Relaxed structures: P6/mmm YB2(10-11) on P63/mmc Ti3AlC2(0001)

5 cells of YB2(10-11) on 9 of Ti3AlC2(0001), with [1-543] along [11-20]; the film is strained by −3.3% and −4.2% in the plane and +1.1% along its normal. The learned potential PET-MAD placed the film on the substrate, for up to three pairs of terminations. DFT then relaxed up to 6 Å on each side of the interface, with the rest of the substrate held and the rest of the film rigid, and the same atoms of each slab alone.

The interface (18 Al, 60 B, 36 C, 54 Ti and 30 Y atoms), relaxed in r2SCAN+rVV10:
198
Lattice="9.2008 0 0 -4.6004 7.9681 0 0 0 44.8" pbc="T T F"
Al -1.53 2.654 6.996
Al 1.537 2.654 6.996
Al 4.604 2.654 6.996
Al -3.063 5.311 6.996
Al 0.004 5.311 6.996
Al 3.071 5.311 6.996
Al -4.597 7.967 6.996
Al -1.53 7.967 6.996
Al 1.537 7.967 6.996
Ti -0.001 1.77 9.235
Ti 3.066 1.77 9.235
Ti 6.133 1.77 9.235
Ti -1.535 4.426 9.235
Ti 1.532 4.426 9.235
Ti 4.599 4.426 9.235
Ti -3.068 7.082 9.235
Ti -0.001 7.082 9.235
Ti 3.066 7.082 9.235
C 1.533 0.884 10.324
C 4.599 0.884 10.324
C 7.667 0.884 10.324
C -0.001 3.54 10.324
C 3.066 3.54 10.324
C 6.133 3.54 10.324
C -1.534 6.196 10.324
C 1.533 6.196 10.324
C 4.599 6.196 10.324
Ti 3.065 0 11.604
Ti 6.132 0 11.604
Ti 9.199 0 11.604
Ti 1.532 2.656 11.604
Ti 4.599 2.656 11.604
Ti 7.666 2.656 11.604
Ti -0.002 5.312 11.604
Ti 3.065 5.312 11.604
Ti 6.132 5.312 11.604
C 0 1.771 12.893
C 3.067 1.771 12.893
C 6.134 1.771 12.893
C -1.534 4.427 12.893
C 1.533 4.427 12.893
C 4.6 4.427 12.893
C -3.067 7.083 12.893
C 0 7.083 12.893
C 3.067 7.083 12.893
Ti 1.534 0.885 13.971
Ti 4.6 0.885 13.971
Ti 7.667 0.885 13.971
Ti 0 3.541 13.971
Ti 3.067 3.541 13.971
Ti 6.134 3.541 13.971
Ti -1.534 6.197 13.971
Ti 1.533 6.197 13.971
Ti 4.6 6.197 13.971
Al 0 0 16.252
Al 3.067 0 16.252
Al 6.134 0 16.252
Al -1.534 2.656 16.252
Al 1.534 2.656 16.252
Al 4.6 2.656 16.252
Al -3.067 5.312 16.252
Al 0 5.312 16.252
Al 3.067 5.312 16.252
Ti 1.534 0.885 18.532
Ti 4.6 0.885 18.532
Ti 7.667 0.885 18.532
Ti 0 3.541 18.532
Ti 3.067 3.541 18.532
Ti 6.134 3.541 18.532
Ti -1.534 6.197 18.532
Ti 1.533 6.197 18.532
Ti 4.6 6.197 18.532
C 0.004 1.77 19.618
C 3.062 1.775 19.608
C 6.134 1.771 19.602
C -1.534 4.429 19.6
C 1.537 4.421 19.607
C 4.599 4.427 19.614
C -3.071 7.087 19.604
C -0.001 7.08 19.602
C 3.068 7.079 19.605
Ti 3.065 0.013 20.897
Ti 9.193 0 20.903
Ti -1.533 2.671 20.896
Ti 1.522 2.651 20.911
Ti 4.603 2.662 20.905
Ti 0.019 5.3 20.894
Ti 3.078 5.308 20.916
Ti 6.121 5.304 20.886
Ti 1.521 7.961 20.869
C 7.641 0.882 22.127
C -1.533 6.204 22.113
C 4.577 0.897 22.16
C -0.001 3.546 22.203
C 3.083 3.534 22.197
C 6.159 3.548 22.194
C 1.538 6.156 22.18
C 4.585 6.201 22.23
C 1.529 0.894 22.256
Ti 6.142 1.729 23.212
Ti -1.529 4.534 23.24
Ti -3.049 7.032 23.224
Ti 0.023 7.099 23.242
Ti 2.958 7.128 23.244
Ti -0.07 1.757 23.309
Ti 3.066 1.811 23.285
Ti 1.58 4.34 23.286
Ti 4.686 4.435 23.343
B -1.313 6.222 25.042
B 1.467 7.845 24.973
B 7.319 1.061 25.121
B -2.937 5.692 25.099
B 0.833 2.631 25.264
B 3.51 4.25 25.37
B -0.212 7.531 25.427
B 2.399 3.055 25.464
B -0.313 1.448 25.604
B 5.111 4.616 25.669
Y 2.091 0.394 26.089
Y 4.826 1.97 26.074
Y -1.661 3.567 26.118
Y 1.072 5.325 26.113
Y 3.942 6.833 26.095
Y 7.349 0.841 28.237
B 3.324 1.415 28.237
Y 0.899 2.433 28.196
B 6.093 2.983 28.229
Y 3.66 4.035 28.187
B -0.351 4.596 28.209
Y -2.789 5.609 28.238
B 2.4 6.207 28.211
B -4.023 7.771 28.232
Y -0.039 7.23 28.296
B 1.279 4.955 28.848
B 4.029 6.551 28.85
B 2.193 0.178 28.857
B 4.957 1.77 28.853
B -1.479 3.365 28.856
B 5.504 0.83 30.347
B -0.94 2.417 30.335
B 1.82 4.015 30.338
B 4.581 5.606 30.335
B -1.866 7.199 30.345
Y 0.33 0.221 30.716
Y 3.091 1.815 30.716
Y 5.851 3.408 30.716
Y -0.59 5.002 30.716
Y 2.17 6.596 30.716
B 7.133 1.187 31.098
B 0.693 2.78 31.098
B 3.453 4.374 31.098
B -2.988 5.968 31.098
B -0.227 7.561 31.098
B 7.681 0.239 32.652
B 1.24 1.832 32.652
B 4.001 3.426 32.652
B -2.44 5.02 32.652
B 0.32 6.613 32.652
Y 5.284 1.203 33.036
Y -1.157 2.797 33.036
Y 1.603 4.391 33.036
Y 4.364 5.984 33.036
Y -2.077 7.578 33.036
B 0.129 0.572 33.406
B 2.889 2.166 33.406
B 5.649 3.759 33.406
B -0.791 5.353 33.406
B 1.969 6.947 33.406
B 3.439 1.21 35.016
B 6.199 2.804 35.016
B -0.242 4.398 35.016
B 2.518 5.991 35.016
B -3.922 7.585 35.016
Y 7.488 0.57 35.297
Y 1.047 2.164 35.297
Y 3.808 3.757 35.297
Y -2.633 5.351 35.297
Y 0.127 6.945 35.297
B 5.075 1.564 35.746
B -1.365 3.158 35.746
B 1.395 4.751 35.746
B 4.155 6.345 35.746
B -2.285 7.939 35.746
B 5.656 0.558 37.24
B -0.785 2.151 37.24
B 1.975 3.745 37.24
B 4.736 5.338 37.24
B -1.705 6.932 37.24
B 7.308 0.885 37.764
B 0.867 2.479 37.764
B 3.627 4.072 37.764
B -2.813 5.666 37.764
B -0.053 7.259 37.764
Y 3.256 1.53 37.869
Y 6.016 3.124 37.869
Y -0.425 4.717 37.869
Y 2.336 6.311 37.869
Y -4.105 7.905 37.869

The strained slab of P6/mmm YB2(10-11) alone (60 B and 30 Y atoms), relaxed in r2SCAN+rVV10:
90
Lattice="9.2008 0 0 -4.6004 7.9681 0 0 0 25.6" pbc="T T F"
Y 5.161 1.42 6.828
Y -1.28 3.013 6.828
Y 1.481 4.607 6.828
Y 4.241 6.2 6.828
Y -2.2 7.794 6.828
B 7.548 0.468 6.936
B 1.108 2.061 6.936
B 3.868 3.655 6.936
B -2.573 5.249 6.936
B 0.187 6.842 6.936
B -0.003 0.799 7.452
B 2.757 2.393 7.452
B 5.518 3.987 7.452
B -0.923 5.58 7.452
B 1.837 7.174 7.452
B 3.342 1.385 8.944
B 6.103 2.979 8.944
B -0.338 4.573 8.944
B 2.422 6.166 8.944
B -4.018 7.76 8.944
Y 7.361 0.807 9.37
Y 0.92 2.401 9.37
Y 3.68 3.994 9.37
Y -2.76 5.588 9.37
Y 0 7.181 9.37
B 2.208 0.158 9.69
B 4.968 1.751 9.69
B -1.473 3.345 9.69
B 1.287 4.939 9.69
B 4.048 6.532 9.69
B 5.515 0.805 11.273
B -0.926 2.398 11.273
B 1.835 3.992 11.273
B 4.595 5.586 11.273
B -1.846 7.179 11.273
Y 0.356 0.178 11.64
Y 3.116 1.771 11.64
Y 5.877 3.365 11.64
Y -0.564 4.958 11.64
Y 2.196 6.552 11.64
B 7.159 1.143 12.021
B 0.718 2.737 12.021
B 3.479 4.331 12.021
B -2.962 5.924 12.021
B -0.202 7.518 12.021
B 7.707 0.195 13.576
B 1.266 1.789 13.576
B 4.026 3.382 13.576
B -2.414 4.976 13.576
B 0.346 6.57 13.576
Y 5.309 1.16 13.96
Y -1.131 2.753 13.96
Y 1.629 4.347 13.96
Y 4.389 5.941 13.96
Y -2.051 7.534 13.96
B 0.154 0.528 14.33
B 2.915 2.122 14.33
B 5.675 3.716 14.33
B -0.766 5.309 14.33
B 1.995 6.903 14.33
B 3.464 1.167 15.939
B 6.224 2.76 15.939
B -0.216 4.354 15.939
B 2.544 5.948 15.939
B -3.896 7.541 15.939
Y 7.514 0.527 16.22
Y 1.073 2.12 16.22
Y 3.833 3.714 16.22
Y -2.607 5.308 16.22
Y 0.153 6.901 16.22
B 5.101 1.52 16.669
B -1.34 3.114 16.669
B 1.421 4.708 16.669
B 4.181 6.301 16.669
B -2.26 7.895 16.669
B 5.681 0.514 18.163
B -0.759 2.108 18.163
B 2.001 3.701 18.163
B 4.761 5.295 18.163
B -1.679 6.888 18.163
B 7.333 0.841 18.687
B 0.893 2.435 18.687
B 3.653 4.029 18.687
B -2.787 5.622 18.687
B -0.027 7.216 18.687
Y 3.281 1.486 18.793
Y 6.042 3.08 18.793
Y -0.399 4.674 18.793
Y 2.361 6.267 18.793
Y -4.079 7.861 18.793

The interface (18 Al, 60 B, 36 C, 54 Ti and 30 Y atoms), relaxed in r2SCAN+rVV10:
198
Lattice="9.2008 0 0 -4.6004 7.9681 0 0 0 43.2" pbc="T T F"
Ti 1.532 0.886 6.512
Ti 4.599 0.886 6.512
Ti 7.666 0.886 6.512
Ti -0.001 3.542 6.512
Ti 3.066 3.542 6.512
Ti 6.133 3.542 6.512
Ti -1.535 6.198 6.512
Ti 1.532 6.198 6.512
Ti 4.599 6.198 6.512
C 0 1.771 7.551
C 3.067 1.771 7.551
C 6.134 1.771 7.551
C -1.534 4.427 7.551
C 1.533 4.427 7.551
C 4.6 4.427 7.551
C -3.067 7.083 7.551
C 0 7.083 7.551
C 3.067 7.083 7.551
Ti 3.065 0.001 8.87
Ti 6.132 0.001 8.87
Ti 9.199 0.001 8.87
Ti 1.532 2.657 8.87
Ti 4.599 2.657 8.87
Ti 7.666 2.657 8.87
Ti -0.002 5.313 8.87
Ti 3.065 5.313 8.87
Ti 6.132 5.313 8.87
C 1.535 0.886 10.147
C 4.601 0.886 10.147
C 7.668 0.886 10.147
C 0.001 3.542 10.147
C 3.068 3.542 10.147
C 6.135 3.542 10.147
C -1.533 6.198 10.147
C 1.534 6.198 10.147
C 4.601 6.198 10.147
Ti 0 1.771 11.22
Ti 3.067 1.771 11.22
Ti 6.134 1.771 11.22
Ti -1.534 4.427 11.22
Ti 1.533 4.427 11.22
Ti 4.6 4.427 11.22
Ti -3.067 7.083 11.22
Ti 0 7.083 11.22
Ti 3.067 7.083 11.22
Al 0 0 13.5
Al 3.067 0 13.5
Al 6.134 0 13.5
Al -1.534 2.656 13.5
Al 1.534 2.656 13.5
Al 4.6 2.656 13.5
Al -3.067 5.312 13.5
Al 0 5.312 13.5
Al 3.067 5.312 13.5
Ti 0 1.771 15.781
Ti 3.067 1.771 15.781
Ti 6.134 1.771 15.781
Ti -1.534 4.427 15.781
Ti 1.533 4.427 15.781
Ti 4.6 4.427 15.781
Ti -3.067 7.083 15.781
Ti 0 7.083 15.781
Ti 3.067 7.083 15.781
C 1.534 0.885 16.859
C 4.6 0.885 16.859
C 7.667 0.885 16.859
C 0 3.541 16.859
C 3.067 3.541 16.859
C 6.134 3.541 16.859
C -1.534 6.197 16.859
C 1.533 6.197 16.859
C 4.6 6.197 16.859
Ti 6.127 0.012 18.147
Ti -1.53 2.649 18.129
Ti 0.005 5.322 18.134
Ti 6.122 5.297 18.13
Ti -4.592 7.967 18.125
Ti 3.07 0.002 18.153
Ti 1.556 2.665 18.152
Ti 4.596 2.651 18.171
Ti 3.062 5.302 18.164
C 0.045 1.781 19.38
C -1.535 4.404 19.39
C -3.079 7.067 19.431
C -0.024 7.095 19.427
C 3.063 7.095 19.421
C 3.076 1.786 19.474
C 6.144 1.757 19.453
C 1.556 4.438 19.496
C 4.587 4.402 19.47
Ti 1.537 0.877 20.488
Ti 7.757 0.894 20.469
Ti 6.154 3.521 20.5
Ti -0.001 3.556 20.457
Ti -1.579 6.125 20.469
Ti 4.586 6.203 20.475
Ti 1.497 6.272 20.502
Ti 4.6 0.89 20.581
Ti 3.079 3.522 20.635
Al 6.487 0.3 22.63
Al 0.263 2.015 22.569
Al 5.868 5.235 22.572
Al -0.445 6.929 22.645
Al 2.795 1.304 23.047
Al 5.109 2.689 23.022
Al -0.942 4.4 22.999
Al 4.375 7.492 22.985
Al 1.833 5.707 23.107
B 0.873 0.995 24.569
B 6.414 4.196 24.578
B -0.007 5.769 24.629
B 2.706 7.332 24.626
B 3.649 2.569 24.719
Y 7.647 1.965 24.846
Y 1.253 3.539 24.91
Y 4.014 5.133 24.889
Y -2.433 6.767 24.88
Y 4.92 0.371 25.04
B 5.287 2.904 25.346
B -1.151 4.511 25.326
B 4.36 7.699 25.319
B 2.539 1.317 25.355
B 1.633 6.065 25.362
B -0.602 3.545 26.822
B 2.165 5.145 26.847
B 4.926 6.74 26.822
B 3.064 0.357 26.863
B 5.86 1.972 26.854
Y 0.669 1.341 27.203
Y 3.438 2.936 27.24
Y 6.2 4.534 27.207
Y -0.248 6.109 27.221
Y 2.527 7.715 27.222
B 4.722 0.703 27.622
B 7.486 2.305 27.592
B 1.042 3.889 27.591
B 3.807 5.485 27.59
B -2.643 7.082 27.595
B 8.029 1.362 29.153
B 1.58 2.951 29.158
B 4.351 4.552 29.155
B -2.099 6.139 29.155
B 0.664 7.737 29.163
Y 2.868 0.733 29.53
Y 5.628 2.326 29.53
Y -0.813 3.92 29.53
Y 1.948 5.514 29.53
Y 4.708 7.107 29.53
B 6.91 0.105 29.911
B 0.47 1.698 29.911
B 3.23 3.292 29.911
B 5.99 4.886 29.911
B -0.45 6.479 29.911
B 1.017 0.75 31.466
B 3.778 2.344 31.466
B 6.538 3.938 31.466
B 0.097 5.531 31.466
B 2.858 7.125 31.466
Y 5.061 0.121 31.85
Y 7.821 1.715 31.85
Y 1.38 3.308 31.85
Y 4.141 4.902 31.85
Y -2.3 6.496 31.85
B 2.666 1.084 32.22
B 5.426 2.677 32.22
B -1.014 4.271 32.22
B 1.746 5.864 32.22
B 4.506 7.458 32.22
B 3.216 0.128 33.83
B 5.976 1.722 33.83
B -0.465 3.316 33.83
B 2.296 4.909 33.83
B 5.056 6.503 33.83
Y 0.825 1.082 34.11
Y 3.585 2.675 34.11
Y 6.345 4.269 34.11
Y -0.095 5.863 34.11
Y 2.665 7.456 34.11
B 4.852 0.482 34.56
B 7.613 2.076 34.56
B 1.172 3.669 34.56
B 3.932 5.263 34.56
B -2.508 6.856 34.56
B 8.193 1.069 36.053
B 1.752 2.663 36.053
B 4.513 4.256 36.053
B -1.928 5.85 36.053
B 0.832 7.444 36.053
B 0.644 1.397 36.577
B 3.405 2.99 36.577
B 6.165 4.584 36.577
B -0.276 6.177 36.577
B 2.485 7.771 36.577
Y 3.033 0.448 36.683
Y 5.793 2.041 36.683
Y -0.648 3.635 36.683
Y 2.113 5.229 36.683
Y 4.873 6.822 36.683
